Relaxed structures from a DFT study of N at the coincidence interface of Rh(111) with TiN(001)

They can include metastable forms and reference structures, such as a clean host or a free molecule. Learned potentials proposed many of the starting structures, and made any amorphous part.

A periodic cell (N45Rh96Ti44), relaxed in r2SCAN with the first 38 atoms held:
185
Lattice="-2.6874 9.3093 0 -10.7495 0 0 0.4083 1.3822 21.9983" pbc="T T T"
N -6.881 10.196 18.382
Ti -6.222 1.343 18.542
N -8.317 1.757 18.542
N -1.761 2.547 18.546
Ti -3.831 2.932 18.534
N -5.904 3.469 18.491
Ti -7.936 3.831 18.547
N -10.029 4.297 18.529
N -3.457 5.067 18.523
Ti -5.543 5.539 18.524
N -7.606 6.022 18.494
N -11.761 6.814 18.474
N -5.158 7.612 18.507
Ti -7.256 8.15 18.543
N -9.307 8.539 18.509
Ti -4.852 9.744 18.547
Ti -10.439 2.173 18.62
Ti -1.404 4.754 18.635
Ti -9.648 6.369 18.592
Ti -3.11 7.27 18.577
Ti -11.348 8.917 18.623
N -2.752 9.334 18.558
Rh -2.211 2.111 20.636
Rh -3.568 4.478 20.612
Rh -7.611 6.613 20.608
Rh -4.902 6.829 20.635
Rh -8.946 8.991 20.632
Rh -7.676 2.021 20.659
Rh -6.253 4.283 20.658
Rh -3.489 9.085 20.696
Rh -4.891 2.052 20.825
Rh -9.053 4.38 20.77
Rh -6.227 9.084 20.819
Rh -2.175 6.724 20.885
Rh -10.283 2.064 21.022
Rh -0.878 4.394 21.004
Rh -10.323 6.718 20.964
Rh -11.631 9.037 21.001
Rh -8.022 2.204 0.947
Rh -5.317 2.218 0.943
Rh -6.664 4.517 0.89
Rh -3.994 4.566 0.947
Rh -8.022 6.84 0.933
Rh -9.376 9.17 0.945
Rh -2.662 2.213 1.013
Rh -9.34 4.541 1.032
Rh -5.317 6.887 0.963
Rh -6.665 9.205 0.977
Rh -3.994 9.182 1.046
Rh -10.674 2.213 1.141
Rh -1.278 4.53 1.139
Rh -10.671 6.881 1.103
Rh -2.633 6.852 1.093
Rh -12.012 9.207 1.125
Rh -5.326 3.748 3.114
Rh -6.666 6.067 3.131
Rh -9.304 1.436 3.247
Rh -6.652 1.427 3.153
Rh -3.994 1.419 3.153
Rh -1.295 1.418 3.213
Rh -2.653 3.741 3.192
Rh -7.98 3.755 3.175
Rh -12.011 6.076 3.247
Rh -9.315 6.081 3.227
Rh -3.997 6.071 3.173
Rh -10.653 8.412 3.244
Rh -8.005 8.399 3.167
Rh -5.338 8.401 3.169
Rh -2.619 8.401 3.222
Rh -10.657 3.757 3.255
Rh -2.644 0.633 5.336
Rh -3.988 2.96 5.342
Rh -5.335 5.278 5.327
Rh -2.611 5.276 5.338
Rh -3.964 7.601 5.327
Rh -10.658 0.646 5.356
Rh -7.955 0.649 5.425
Rh -5.331 0.634 5.382
Rh -9.301 2.984 5.422
Rh -6.654 2.963 5.4
Rh -1.266 2.967 5.356
Rh -10.651 5.309 5.438
Rh -7.988 5.294 5.434
Rh -11.992 7.626 5.396
Rh -6.678 7.619 5.357
Rh -9.32 7.621 5.474
Rh -3.949 9.152 7.431
Rh -10.648 2.183 7.514
Rh -2.603 2.176 7.488
Rh -3.96 4.506 7.469
Rh -1.26 4.493 7.514
Rh -5.307 6.823 7.456
Rh -2.607 6.795 7.472
Rh -11.984 9.195 7.516
Rh -6.655 9.168 7.53
Rh -5.303 2.171 7.558
Rh -6.646 4.492 7.595
Rh -7.941 2.197 7.691
Rh -9.303 4.528 7.69
Rh -7.979 6.826 7.685
Rh -10.661 6.853 7.664
Rh -9.296 9.16 7.748
Rh -3.957 6.006 9.646
Rh -5.338 8.313 9.596
Rh -2.481 8.277 9.572
Rh -9.339 1.38 9.726
Rh -3.924 1.418 9.704
Rh -1.247 1.424 9.68
Rh -10.725 3.691 9.73
Rh -5.24 3.719 9.729
Rh -2.605 3.71 9.699
Rh -12.055 5.989 9.777
Rh -6.581 6.015 9.789
Rh -10.692 8.409 9.941
Rh -7.915 8.345 10.038
Rh -6.601 1.385 10.086
Rh -8.006 3.716 10.09
Rh -9.375 6.059 10.078
N -3.879 8.994 10.592
Ti -3.455 5.091 11.934
Ti -1.773 2.628 12.002
Ti -4.173 0.884 12.091
Ti -8.403 1.751 12.108
Ti -5.901 3.453 12.108
Ti -10.099 4.285 12.085
Ti -7.611 6.007 12.109
Ti -11.84 6.873 12.108
Ti -2.77 9.439 12.132
N -6.298 1.351 12.201
N -7.992 3.867 12.205
N -9.692 6.383 12.193
Ti -5.098 7.638 12.153
N -7.264 8.109 12.175
Ti -9.364 8.536 12.167
N -11.423 8.943 12.22
N -10.455 2.19 12.349
N -3.831 3.03 12.329
N -1.404 4.702 12.341
N -5.52 5.569 12.286
N -3.088 7.191 12.367
N -4.904 9.898 12.451
N -4.224 0.913 14.286
Ti -6.299 1.346 14.297
N -8.363 1.753 14.284
Ti -10.437 2.202 14.346
Ti -3.823 3.028 14.309
N -5.915 3.444 14.272
Ti -7.994 3.869 14.306
N -10.068 4.295 14.292
Ti -1.395 4.725 14.311
N -3.463 5.127 14.34
Ti -5.537 5.551 14.307
N -7.621 5.984 14.264
Ti -9.701 6.38 14.301
N -11.768 6.823 14.29
Ti -3.094 7.219 14.335
N -5.176 7.673 14.283
Ti -7.264 8.1 14.295
N -9.339 8.52 14.267
Ti -11.417 8.932 14.33
N -2.734 9.368 14.322
Ti -4.799 9.807 14.335
N -1.758 2.61 14.354
N -6.278 1.332 16.419
Ti -8.356 1.739 16.42
N -3.827 3.011 16.448
Ti -5.912 3.464 16.391
N -7.983 3.868 16.433
Ti -10.052 4.285 16.448
N -5.535 5.549 16.441
Ti -7.621 6.01 16.395
N -9.688 6.406 16.438
Ti -11.764 6.824 16.441
Ti -5.172 7.635 16.402
N -7.25 8.097 16.421
Ti -9.332 8.528 16.382
Ti -6.889 10.197 16.378
N -10.422 2.167 16.494
Ti -1.743 2.596 16.465
N -1.38 4.697 16.488
Ti -3.45 5.108 16.461
N -3.091 7.236 16.475
N -11.404 8.945 16.467
Ti -2.716 9.365 16.454
N -4.804 9.777 16.466

A periodic cell (N45Rh96Ti44), relaxed in r2SCAN with the first 38 atoms held:
185
Lattice="-2.6874 9.3093 0 -10.7495 0 0 0.4083 1.3822 21.9983" pbc="T T T"
N -6.881 10.196 18.382
Ti -6.222 1.343 18.542
N -8.317 1.757 18.542
N -1.761 2.547 18.546
Ti -3.831 2.932 18.534
N -5.904 3.469 18.491
Ti -7.936 3.831 18.547
N -10.029 4.297 18.529
N -3.457 5.067 18.523
Ti -5.543 5.539 18.524
N -7.606 6.022 18.494
N -11.761 6.814 18.474
N -5.158 7.612 18.507
Ti -7.256 8.15 18.543
N -9.307 8.539 18.509
Ti -4.852 9.744 18.547
Ti -10.439 2.173 18.62
Ti -1.404 4.754 18.635
Ti -9.648 6.369 18.592
Ti -3.11 7.27 18.577
Ti -11.348 8.917 18.623
N -2.752 9.334 18.558
Rh -2.211 2.111 20.636
Rh -3.568 4.478 20.612
Rh -7.611 6.613 20.608
Rh -4.902 6.829 20.635
Rh -8.946 8.991 20.632
Rh -7.676 2.021 20.659
Rh -6.253 4.283 20.658
Rh -3.489 9.085 20.696
Rh -4.891 2.052 20.825
Rh -9.053 4.38 20.77
Rh -6.227 9.084 20.819
Rh -2.175 6.724 20.885
Rh -10.283 2.064 21.022
Rh -0.878 4.394 21.004
Rh -10.323 6.718 20.964
Rh -11.631 9.037 21.001
Rh -8.065 2.226 0.939
Rh -5.36 2.24 0.947
Rh -6.703 4.543 0.884
Rh -4.032 4.594 0.946
Rh -8.062 6.867 0.928
Rh -9.42 9.196 0.939
Rh -2.702 2.246 1.007
Rh -9.38 4.566 1.028
Rh -5.353 6.913 0.965
Rh -6.702 9.228 0.976
Rh -4.032 9.215 1.042
Rh -10.715 2.242 1.137
Rh -1.319 4.561 1.139
Rh -10.715 6.906 1.109
Rh -2.674 6.884 1.089
Rh -12.056 9.231 1.131
Rh -6.722 1.47 3.143
Rh -4.052 1.465 3.145
Rh -5.385 3.792 3.112
Rh -6.724 6.106 3.122
Rh -8.07 8.44 3.147
Rh -9.376 1.477 3.249
Rh -1.351 1.466 3.208
Rh -8.045 3.792 3.154
Rh -2.712 3.793 3.197
Rh -9.38 6.121 3.217
Rh -4.055 6.118 3.175
Rh -5.394 8.445 3.165
Rh -2.683 8.444 3.229
Rh -10.726 8.455 3.248
Rh -10.716 3.803 3.251
Rh -12.077 6.123 3.253
Rh -5.414 0.699 5.339
Rh -2.704 0.69 5.323
Rh -4.063 3.023 5.333
Rh -5.406 5.337 5.326
Rh -6.754 7.668 5.326
Rh -4.038 7.666 5.339
Rh -10.742 0.701 5.379
Rh -8.072 0.706 5.435
Rh -9.396 3.034 5.439
Rh -6.75 3.02 5.368
Rh -1.34 3.029 5.358
Rh -8.079 5.338 5.396
Rh -2.693 5.345 5.354
Rh -10.737 5.362 5.442
Rh -12.085 7.688 5.43
Rh -9.419 7.674 5.434
Rh -6.762 9.234 7.439
Rh -10.769 2.262 7.541
Rh -5.429 2.26 7.501
Rh -2.693 2.251 7.464
Rh -4.056 4.582 7.48
Rh -1.362 4.582 7.523
Rh -5.419 6.896 7.455
Rh -2.714 6.891 7.511
Rh -4.053 9.228 7.482
Rh -6.755 4.568 7.552
Rh -8.084 6.877 7.576
Rh -12.118 9.242 7.609
Rh -9.452 9.265 7.598
Rh -8.064 2.269 7.716
Rh -9.402 4.597 7.712
Rh -10.76 6.932 7.695
Rh -4.063 1.618 9.567
Rh -5.369 8.392 9.603
Rh -1.364 1.477 9.726
Rh -10.862 3.781 9.744
Rh -5.392 3.837 9.72
Rh -2.71 3.817 9.714
Rh -6.743 6.107 9.731
Rh -4.1 6.121 9.683
Rh -1.469 6.1 9.746
Rh -8.222 8.41 9.678
Rh -2.779 8.441 9.742
Rh -9.511 1.465 9.793
Rh -6.753 1.486 10.033
Rh -8.136 3.796 10.1
Rh -9.516 6.126 10.104
Rh -10.891 8.486 10.06
N -6.766 9.313 10.5
Ti -1.714 2.629 12.004
Ti -3.424 5.085 11.957
Ti -8.346 1.727 12.116
Ti -5.852 3.397 12.095
Ti -10.058 4.253 12.114
Ti -7.568 5.966 12.099
Ti -11.783 6.836 12.09
Ti -5.121 7.567 12.131
Ti -2.757 9.436 12.066
N -6.235 1.297 12.182
N -7.953 3.841 12.216
N -9.654 6.368 12.212
Ti -9.258 8.483 12.152
N -11.355 8.903 12.18
Ti -4.118 0.887 12.261
N -10.408 2.175 12.317
N -3.793 2.99 12.325
N -1.366 4.7 12.339
N -5.492 5.524 12.323
N -3.079 7.223 12.316
N -4.762 9.788 12.328
N -7.21 7.966 12.422
Ti -6.269 1.315 14.309
N -8.328 1.724 14.273
Ti -10.403 2.164 14.337
N -1.724 2.583 14.327
Ti -3.78 3.024 14.319
N -5.883 3.413 14.278
Ti -7.967 3.841 14.314
N -10.041 4.271 14.293
Ti -1.368 4.707 14.312
N -3.431 5.113 14.325
Ti -5.503 5.516 14.322
N -7.595 5.938 14.31
Ti -9.681 6.369 14.316
N -11.744 6.812 14.28
Ti -3.065 7.227 14.308
N -5.132 7.644 14.306
Ti -7.222 8.039 14.332
N -9.307 8.497 14.28
Ti -11.39 8.915 14.306
N -2.698 9.346 14.297
Ti -4.745 9.775 14.327
N -6.854 10.187 14.314
N -6.264 1.32 16.427
Ti -8.338 1.731 16.416
N -3.81 3.002 16.447
Ti -5.894 3.444 16.396
N -7.97 3.854 16.437
Ti -10.045 4.273 16.443
Ti -7.61 5.979 16.424
N -9.677 6.394 16.443
Ti -11.754 6.815 16.441
Ti -5.143 7.629 16.421
Ti -9.317 8.517 16.397
N -11.388 8.932 16.45
Ti -2.708 9.352 16.442
Ti -6.863 10.195 16.37
N -10.408 2.155 16.486
Ti -1.727 2.577 16.454
N -1.365 4.688 16.485
Ti -3.432 5.099 16.458
N -5.519 5.536 16.451
N -3.076 7.226 16.467
N -7.233 8.077 16.458
N -4.782 9.762 16.458

A periodic cell (N45Rh96Ti44), relaxed in r2SCAN with the first 38 atoms held:
185
Lattice="-2.6874 9.3093 0 -10.7495 0 0 0.4083 1.3822 21.9983" pbc="T T T"
N -6.881 10.196 18.382
Ti -6.222 1.343 18.542
N -8.317 1.757 18.542
N -1.761 2.547 18.546
Ti -3.831 2.932 18.534
N -5.904 3.469 18.491
Ti -7.936 3.831 18.547
N -10.029 4.297 18.529
N -3.457 5.067 18.523
Ti -5.543 5.539 18.524
N -7.606 6.022 18.494
N -11.761 6.814 18.474
N -5.158 7.612 18.507
Ti -7.256 8.15 18.543
N -9.307 8.539 18.509
Ti -4.852 9.744 18.547
Ti -10.439 2.173 18.62
Ti -1.404 4.754 18.635
Ti -9.648 6.369 18.592
Ti -3.11 7.27 18.577
Ti -11.348 8.917 18.623
N -2.752 9.334 18.558
Rh -2.211 2.111 20.636
Rh -3.568 4.478 20.612
Rh -7.611 6.613 20.608
Rh -4.902 6.829 20.635
Rh -8.946 8.991 20.632
Rh -7.676 2.021 20.659
Rh -6.253 4.283 20.658
Rh -3.489 9.085 20.696
Rh -4.891 2.052 20.825
Rh -9.053 4.38 20.77
Rh -6.227 9.084 20.819
Rh -2.175 6.724 20.885
Rh -10.283 2.064 21.022
Rh -0.878 4.394 21.004
Rh -10.323 6.718 20.964
Rh -11.631 9.037 21.001
Rh -6.687 4.533 0.893
Rh -8.044 6.856 0.933
Rh -9.402 9.186 0.945
Rh -8.049 2.216 0.951
Rh -5.343 2.23 0.952
Rh -2.684 2.233 1.015
Rh -9.363 4.552 1.035
Rh -4.015 4.582 0.953
Rh -5.339 6.903 0.97
Rh -6.687 9.219 0.98
Rh -4.016 9.203 1.046
Rh -10.699 2.226 1.145
Rh -1.301 4.546 1.145
Rh -10.697 6.896 1.109
Rh -2.658 6.87 1.095
Rh -12.04 9.22 1.135
Rh -5.361 3.775 3.124
Rh -6.696 6.091 3.137
Rh -4.026 1.448 3.157
Rh -1.33 1.447 3.221
Rh -6.69 1.454 3.158
Rh -8.015 3.775 3.176
Rh -2.689 3.775 3.205
Rh -9.35 6.096 3.219
Rh -4.032 6.1 3.186
Rh -10.699 8.439 3.248
Rh -8.038 8.424 3.158
Rh -5.37 8.427 3.175
Rh -2.661 8.426 3.232
Rh -9.344 1.458 3.265
Rh -10.693 3.78 3.264
Rh -12.051 6.103 3.255
Rh -2.675 0.668 5.346
Rh -4.032 3 5.347
Rh -5.377 5.321 5.348
Rh -10.719 0.678 5.386
Rh -8.032 0.675 5.45
Rh -5.366 0.672 5.37
Rh -9.36 3.006 5.445
Rh -6.707 2.989 5.405
Rh -1.316 2.997 5.369
Rh -10.698 5.333 5.442
Rh -8.039 5.319 5.424
Rh -2.66 5.322 5.36
Rh -4.01 7.644 5.352
Rh -12.052 7.67 5.42
Rh -9.368 7.653 5.395
Rh -6.718 7.658 5.362
Rh -2.669 2.221 7.492
Rh -1.323 4.538 7.535
Rh -4.014 4.556 7.484
Rh -5.367 6.887 7.495
Rh -2.672 6.867 7.519
Rh -6.685 9.222 7.526
Rh -4.014 9.19 7.505
Rh -10.738 2.225 7.553
Rh -5.35 2.229 7.568
Rh -6.698 4.537 7.59
Rh -8.008 6.848 7.63
Rh -10.772 6.869 7.633
Rh -12.106 9.23 7.604
Rh -9.371 9.299 7.644
Rh -8.017 2.245 7.736
Rh -9.359 4.527 7.702
N -9.409 7.753 8.825
Rh -3.974 1.439 9.7
Rh -1.324 1.424 9.736
Rh -2.672 3.74 9.708
Rh -5.299 3.76 9.725
Rh -4.034 6.079 9.683
Rh -5.344 8.402 9.679
Rh -9.456 1.43 9.791
Rh -10.813 3.737 9.758
Rh -6.609 6.033 9.803
Rh -1.447 6.034 9.793
Rh -2.717 8.398 9.757
Rh -6.648 1.452 10.107
Rh -8.074 3.753 10.108
Rh -7.932 8.332 10.12
Rh -10.83 8.453 10.12
Rh -9.462 6.062 10.163
Ti -1.736 2.626 11.995
Ti -3.43 5.079 11.961
Ti -5.105 7.574 12.015
Ti -4.129 0.848 12.104
Ti -8.372 1.752 12.124
Ti -5.871 3.416 12.11
Ti -7.599 5.955 12.121
Ti -11.81 6.833 12.096
Ti -2.742 9.445 12.08
N -6.27 1.322 12.209
N -7.968 3.85 12.224
Ti -10.085 4.245 12.152
N -9.682 6.36 12.244
N -7.236 8.089 12.192
N -11.392 8.924 12.213
N -10.427 2.18 12.331
N -3.806 2.996 12.315
N -1.381 4.695 12.347
N -5.506 5.517 12.305
N -3.084 7.224 12.317
Ti -9.334 8.54 12.266
N -4.785 9.776 12.295
Ti -6.269 1.337 14.309
N -8.343 1.738 14.289
Ti -10.429 2.167 14.348
N -1.74 2.58 14.323
Ti -3.795 3.002 14.295
N -5.892 3.427 14.276
Ti -7.974 3.854 14.325
N -10.056 4.276 14.305
Ti -1.389 4.715 14.322
N -3.447 5.115 14.322
Ti -5.512 5.539 14.3
N -7.605 5.966 14.275
Ti -9.693 6.37 14.315
N -11.764 6.816 14.291
Ti -3.093 7.24 14.303
N -5.158 7.654 14.277
Ti -7.222 8.073 14.299
N -9.321 8.507 14.294
Ti -11.417 8.926 14.332
N -2.72 9.354 14.296
Ti -4.776 9.767 14.297
N -6.868 10.197 14.257
N -6.267 1.327 16.423
Ti -8.347 1.737 16.423
N -3.816 3.003 16.441
Ti -5.898 3.448 16.393
N -7.974 3.86 16.44
Ti -10.05 4.274 16.444
N -5.526 5.543 16.44
Ti -7.609 5.999 16.403
N -9.682 6.399 16.442
Ti -11.763 6.816 16.444
Ti -5.158 7.635 16.412
N -7.237 8.088 16.421
Ti -9.32 8.527 16.381
Ti -2.721 9.353 16.441
N -4.794 9.765 16.445
Ti -6.865 10.186 16.365
N -10.416 2.158 16.489
Ti -1.741 2.581 16.452
N -1.375 4.689 16.485
Ti -3.443 5.106 16.453
N -3.086 7.228 16.464
N -11.398 8.938 16.461

A periodic cell (N45Rh96Ti44), relaxed in r2SCAN with the first 38 atoms held:
185
Lattice="-2.6874 9.3093 0 -10.7495 0 0 0.4083 1.3822 21.9983" pbc="T T T"
N -6.881 10.196 18.382
Ti -6.222 1.343 18.542
N -8.317 1.757 18.542
N -1.761 2.547 18.546
Ti -3.831 2.932 18.534
N -5.904 3.469 18.491
Ti -7.936 3.831 18.547
N -10.029 4.297 18.529
N -3.457 5.067 18.523
Ti -5.543 5.539 18.524
N -7.606 6.022 18.494
N -11.761 6.814 18.474
N -5.158 7.612 18.507
Ti -7.256 8.15 18.543
N -9.307 8.539 18.509
Ti -4.852 9.744 18.547
Ti -10.439 2.173 18.62
Ti -1.404 4.754 18.635
Ti -9.648 6.369 18.592
Ti -3.11 7.27 18.577
Ti -11.348 8.917 18.623
N -2.752 9.334 18.558
Rh -2.211 2.111 20.636
Rh -3.568 4.478 20.612
Rh -7.611 6.613 20.608
Rh -4.902 6.829 20.635
Rh -8.946 8.991 20.632
Rh -7.676 2.021 20.659
Rh -6.253 4.283 20.658
Rh -3.489 9.085 20.696
Rh -4.891 2.052 20.825
Rh -9.053 4.38 20.77
Rh -6.227 9.084 20.819
Rh -2.175 6.724 20.885
Rh -10.283 2.064 21.022
Rh -0.878 4.394 21.004
Rh -10.323 6.718 20.964
Rh -11.631 9.037 21.001
Rh -8.054 2.238 0.945
Rh -5.353 2.247 0.946
Rh -6.696 4.553 0.888
Rh -4.025 4.602 0.947
Rh -8.055 6.876 0.933
Rh -9.412 9.204 0.939
Rh -2.697 2.253 1.008
Rh -9.372 4.574 1.035
Rh -5.347 6.92 0.967
Rh -6.695 9.237 0.978
Rh -4.025 9.222 1.044
Rh -10.705 2.248 1.14
Rh -1.311 4.566 1.14
Rh -10.705 6.912 1.109
Rh -2.666 6.89 1.093
Rh -12.045 9.238 1.13
Rh -6.709 1.481 3.145
Rh -4.041 1.476 3.145
Rh -5.375 3.807 3.114
Rh -6.715 6.12 3.13
Rh -9.362 1.49 3.249
Rh -1.343 1.477 3.214
Rh -8.032 3.808 3.171
Rh -2.701 3.804 3.198
Rh -9.368 6.134 3.227
Rh -4.045 6.131 3.179
Rh -8.058 8.451 3.154
Rh -5.385 8.456 3.166
Rh -2.67 8.456 3.228
Rh -10.708 3.811 3.26
Rh -12.063 6.132 3.255
Rh -10.709 8.463 3.251
Rh -5.407 0.722 5.345
Rh -2.706 0.708 5.327
Rh -4.054 3.029 5.329
Rh -5.396 5.358 5.337
Rh -6.747 7.698 5.346
Rh -4.027 7.683 5.336
Rh -10.72 0.719 5.376
Rh -8.015 0.73 5.416
Rh -9.374 3.048 5.438
Rh -6.727 3.041 5.393
Rh -1.333 3.04 5.363
Rh -10.72 5.378 5.446
Rh -8.061 5.366 5.422
Rh -2.683 5.357 5.354
Rh -12.06 7.709 5.422
Rh -9.397 7.698 5.458
Rh -10.752 2.281 7.533
Rh -5.398 2.274 7.541
Rh -2.697 2.272 7.483
Rh -4.041 4.609 7.481
Rh -1.35 4.592 7.523
Rh -5.399 6.932 7.457
Rh -2.687 6.914 7.494
Rh -6.754 9.278 7.467
Rh -4.04 9.25 7.451
Rh -6.733 4.588 7.577
Rh -8.076 6.921 7.631
Rh -12.065 9.277 7.556
Rh -8.034 2.282 7.706
Rh -9.384 4.614 7.703
Rh -10.745 6.944 7.69
Rh -9.399 9.249 7.726
Rh -2.638 8.547 9.64
Rh -5.54 8.556 9.588
Rh -4.039 1.516 9.682
Rh -1.367 1.521 9.704
Rh -10.833 3.793 9.743
Rh -5.352 3.828 9.706
Rh -2.707 3.822 9.7
Rh -6.732 6.136 9.74
Rh -4.075 6.073 9.688
Rh -9.469 1.495 9.764
Rh -12.152 6.104 9.758
Rh -8.06 8.444 9.919
Rh -10.829 8.501 10.024
Rh -6.69 1.48 10.065
Rh -8.088 3.806 10.091
Rh -9.47 6.144 10.087
N -4.112 7.819 10.564
Ti -1.726 2.608 11.973
Ti -3.408 5.06 12.024
Ti -4.112 0.813 12.085
Ti -8.372 1.719 12.114
Ti -5.861 3.401 12.088
Ti -10.068 4.245 12.108
Ti -7.588 5.945 12.123
Ti -11.789 6.814 12.092
Ti -2.772 9.385 12.121
N -6.268 1.308 12.181
N -7.966 3.833 12.209
N -9.665 6.351 12.209
Ti -5.137 7.548 12.154
N -7.234 8.054 12.218
Ti -9.309 8.499 12.158
N -11.384 8.896 12.18
N -10.425 2.135 12.313
N -3.796 2.984 12.317
N -5.504 5.495 12.334
N -4.788 9.787 12.332
N -1.37 4.672 12.353
N -2.993 7.115 12.461
Ti -6.266 1.317 14.29
N -8.338 1.719 14.274
Ti -10.416 2.149 14.338
N -1.731 2.565 14.331
Ti -3.792 2.977 14.295
N -5.89 3.405 14.275
Ti -7.976 3.834 14.312
N -10.043 4.261 14.293
Ti -1.365 4.683 14.331
N -3.438 5.082 14.346
Ti -5.515 5.497 14.325
N -7.601 5.95 14.278
Ti -9.678 6.362 14.309
N -11.734 6.791 14.317
Ti -3.066 7.205 14.341
N -5.154 7.635 14.314
Ti -7.244 8.074 14.306
N -9.315 8.494 14.265
Ti -11.388 8.907 14.319
N -2.71 9.334 14.302
Ti -4.777 9.777 14.316
N -6.869 10.182 14.254
N -6.265 1.317 16.416
Ti -8.341 1.724 16.415
N -3.814 2.993 16.444
Ti -5.899 3.436 16.396
N -7.971 3.85 16.435
Ti -10.043 4.261 16.444
N -5.524 5.533 16.45
Ti -7.609 5.993 16.4
N -9.677 6.391 16.441
Ti -5.164 7.628 16.419
N -7.236 8.08 16.43
Ti -9.315 8.52 16.384
Ti -2.711 9.351 16.442
Ti -6.868 10.181 16.367
N -10.411 2.15 16.486
Ti -1.733 2.57 16.459
N -1.367 4.68 16.491
Ti -3.437 5.088 16.461
Ti -11.744 6.809 16.451
N -3.078 7.219 16.485
N -11.391 8.929 16.457
N -4.79 9.758 16.452
